Relaxed crystal structures

Si (P3121), relaxed in r2SCAN:
{"group": "P3_121", "cell": {"a": 9.022, "c": 5.268}, "sites": [["Si", "3a", 0.0995, 0, "1/3"], ["Si", "3b", 0.3684, 0, "5/6"], ["Si", "6c", 0.3297, 0.1947, 0.1021], ["Si", "6c", 0.6254, 0.2144, 0.6372]]}
